Relaxed point defects in Cs4SnSe4 (P-43n)

Each is one defect in a periodic cell, named by the atoms that it adds and removes. Nearby atoms may have rearranged, and its site needn't be the most stable one. Unless it was free, the lattice is the bulk crystal's, which may come from another functional.

One Cs vacancy (Cs63Se64Sn16, charge -1), relaxed in r2SCAN+rVV10:
143
Lattice="14.4666 14.4666 0 14.4666 0 -14.4666 0 14.4666 -14.4666" pbc="T T T"
Sn 14.481 14.48 -28.921
Cs 19.662 20.345 -26.756
Cs 26.722 26.727 -26.759
Cs 23.686 22.934 -26.726
Cs 13.368 16.441 -24.044
Cs 15.746 12.556 -23.942
Cs 23.884 19.484 -23.921
Cs 19.479 23.884 -23.916
Cs 20.349 16.643 -23.738
Cs 22.956 26.743 -23.674
Se 20.247 20.247 -23.152
Se 23.167 23.164 -23.151
Se 12.262 12.898 -23.131
Cs 16.644 19.662 -23.054
Se 16.723 16.019 -23.034
Cs 26.754 23.688 -22.935
Sn 10.878 14.482 -21.726
Sn 21.705 21.705 -21.695
Sn 18.098 14.446 -21.639
Cs 16.653 9.204 -20.454
Cs 12.273 19.709 -20.488
Cs 16.674 23.686 -20.465
Cs 26.743 19.726 -20.444
Se 12.256 16.052 -20.304
Se 16.714 12.858 -20.223
Se 23.165 20.249 -20.233
Se 20.249 23.167 -20.235
Se 9.49 13.056 -20.14
Se 19.503 15.851 -20.062
Cs 20.472 12.249 -19.685
Cs 8.479 16.653 -19.729
Cs 22.936 16.674 -19.714
Cs 20.466 26.754 -19.712
Cs 13.232 12.484 -19.514
Cs 15.713 16.451 -19.498
Cs 19.484 19.478 -19.516
Se 15.885 20.126 -19.521
Cs 23.91 23.91 -19.49
Se 13.055 8.794 -19.444
Sn 14.481 7.208 -18.056
Sn 14.476 21.693 -18.117
Se 12.897 5.803 -16.672
Cs 19.709 8.445 -16.66
Se 16.051 8.63 -16.679
Cs 26.727 16.641 -16.678
Cs 12.285 16.668 -16.685
Se 12.912 20.267 -16.725
Cs 9.249 20.47 -16.684
Cs 19.726 22.955 -16.657
Se 16.053 23.099 -16.721
Cs 16.642 26.721 -16.674
Cs 16.669 12.249 -16.649
Cs 23.688 20.465 -16.646
Cs 9.421 13.23 -16.451
Cs 23.905 13.212 -16.422
Cs 4.992 15.744 -16.377
Cs 19.51 15.685 -16.423
Se 8.711 16.712 -16.076
Se 20.267 12.207 -16.021
Se 5.803 12.26 -16.036
Se 23.105 16.693 -16.04
Se 8.794 9.489 -15.878
Se 13.011 13.011 -15.924
Se 15.933 15.929 -15.919
Se 20.122 19.472 -15.883
Cs 12.483 9.422 -15.704
Cs 16.45 19.506 -15.724
Cs 12.511 23.905 -15.721
Cs 16.44 4.889 -15.567
Sn 21.693 10.816 -14.458
Sn 7.208 10.876 -14.452
Sn 14.471 14.471 -14.464
Sn 7.296 18.095 -14.487
Sn 21.697 18.083 -14.463
Cs 12.556 4.993 -13.188
Cs 16.453 9.438 -13.223
Cs 12.511 19.509 -13.248
Cs 16.448 23.868 -13.243
Se 12.889 1.416 -13.09
Se 1.378 12.889 -13.053
Se 8.872 19.501 -13.081
Se 8.814 4.997 -13.048
Se 20.128 9.412 -13.048
Se 5.639 9.483 -13.037
Se 15.929 13.016 -13.001
Se 13.016 15.933 -13.005
Se 23.1 12.212 -12.88
Se 8.63 12.254 -12.882
Se 5.903 16.719 -12.914
Se 20.271 16.704 -12.881
Cs 19.507 13.209 -12.484
Cs 4.891 13.365 -12.491
Cs 9.437 15.711 -12.482
Cs 23.869 15.691 -12.486
Cs 9.205 8.478 -12.28
Cs 12.249 12.286 -12.265
Cs 16.673 16.673 -12.26
Cs 19.723 20.47 -12.274
Se 16.02 5.903 -12.214
Se 12.858 8.712 -12.222
Se 16.052 20.271 -12.229
Se 12.894 23.105 -12.24
Sn 14.447 7.297 -10.838
Sn 14.47 21.697 -10.85
Se 13.017 5.709 -9.464
Se 1.419 8.814 -9.469
Se 13.05 20.122 -9.461
Cs 9.451 5.022 -9.442
Se 15.852 8.873 -9.432
Cs 5.025 9.451 -9.444
Cs 15.686 12.511 -9.425
Cs 13.21 16.45 -9.427
Cs 8.449 12.272 -9.225
Cs 20.471 16.659 -9.21
Se 9.484 1.43 -8.828
Se 5.006 13.017 -8.759
Se 19.473 13.05 -8.812
Se 9.416 15.885 -8.807
Se 5.768 5.768 -8.698
Se 8.681 8.686 -8.699
Se 12.21 12.912 -8.666
Se 16.705 16.052 -8.662
Cs 12.25 9.249 -8.462
Cs 16.659 19.723 -8.462
Sn 7.227 7.227 -7.24
Sn 10.818 14.475 -7.24
Sn 18.084 14.47 -7.236
Se 8.685 5.767 -5.785
Se 5.767 8.681 -5.781
Se 16.694 12.894 -5.829
Se 12.214 16.053 -5.833
Se 4.998 1.419 -5.652
Se 9.463 13.04 -5.652
Cs 15.692 16.449 -5.066
Cs 5.022 5.024 -5.015
Se 1.429 5.639 -4.983
Se 13.04 8.814 -5.005
Cs 9.437 9.436 -5.03
Cs 13.214 12.51 -5.027
Se 1.415 1.376 -1.581
Se 13 13 -1.466
Se 5.708 5.002 -1.449
Se 8.815 9.461 -1.426
